Relaxed point defects in IrSi (Pnma)

Each is one defect in a periodic cell, named by the atoms that it adds and removes. Nearby atoms may have rearranged, and its site needn't be the most stable one. Unless it was free, the lattice is the bulk crystal's, which may come from another functional.

S in place of one Si atom (Ir32SSi31), relaxed in r2SCAN:
64
Lattice="5.5415 -6.5006 6.2722 -5.5415 -6.5006 6.2722 -5.5415 -6.5006 -6.2722" pbc="T T T"
Si -4.535 -9.028 -2.744
S -4.605 -5.688 -2.73
Ir -2.731 -7.426 -1.854
Ir -2.731 -3.95 -1.854
Ir -8.309 -10.597 -1.81
Ir -2.775 -10.633 -1.813
Ir -5.495 -7.362 -1.358
Ir -5.546 -10.623 -1.251
Si -1.744 -5.688 -0.507
Si -1.758 -8.981 -0.394
Si -7.294 -8.929 -0.41
Si -1.758 -2.395 -0.394
Si -7.335 -12.189 -0.327
Si -1.784 -12.189 -0.299
Si -3.751 -7.277 0.339
Si -3.797 -10.541 0.462
Ir 0.003 -5.688 1.242
Ir -5.596 -12.189 1.344
Ir 0.009 -8.861 1.282
Ir -5.531 -8.784 1.257
Ir 0.009 -2.515 1.282
Ir -0.033 -12.189 1.369
Ir -2.759 -5.688 1.825
Ir -8.368 -12.189 1.88
Ir -2.814 -12.189 1.891
Ir -2.774 -8.837 1.854
Si -6.521 -13.893 2.703
Si -1.081 -13.907 2.672
Si -6.521 -10.484 2.703
Si -1.081 -10.47 2.672
Si -1.014 -7.271 2.762
Si -1.014 -4.105 2.762
Si -4.532 -15.516 3.529
Si -4.532 -8.862 3.529
Si 1.007 -8.849 3.528
Si -4.5 -5.688 3.513
Si 1.015 -5.688 3.513
Si -4.59 -12.189 3.581
Ir -2.751 -13.828 4.406
Ir -2.751 -10.549 4.406
Ir -2.767 -7.28 4.462
Ir 2.766 -7.243 4.459
Ir -5.517 -13.907 4.948
Ir -5.517 -10.47 4.948
Ir 0.046 -10.515 4.915
Ir -5.542 -17.141 5.028
Ir -0.004 -7.254 5.021
Ir -5.542 -7.236 5.028
Si -1.757 -12.189 5.828
Si -1.753 -8.948 5.862
Si -3.769 -13.788 6.619
Si -3.769 -10.589 6.619
Si 1.791 -10.599 6.611
Si -3.769 -17.015 6.717
Si -3.769 -7.363 6.717
Si 1.745 -7.336 6.734
Ir 0.013 -12.189 7.515
Ir 0.011 -9.093 7.53
Ir -2.759 -15.341 8.13
Ir -2.767 -12.189 8.101
Ir -2.759 -9.037 8.13
Ir 2.768 -9.039 8.126
Si -1.021 -13.761 9.053
Si -1.021 -10.617 9.053
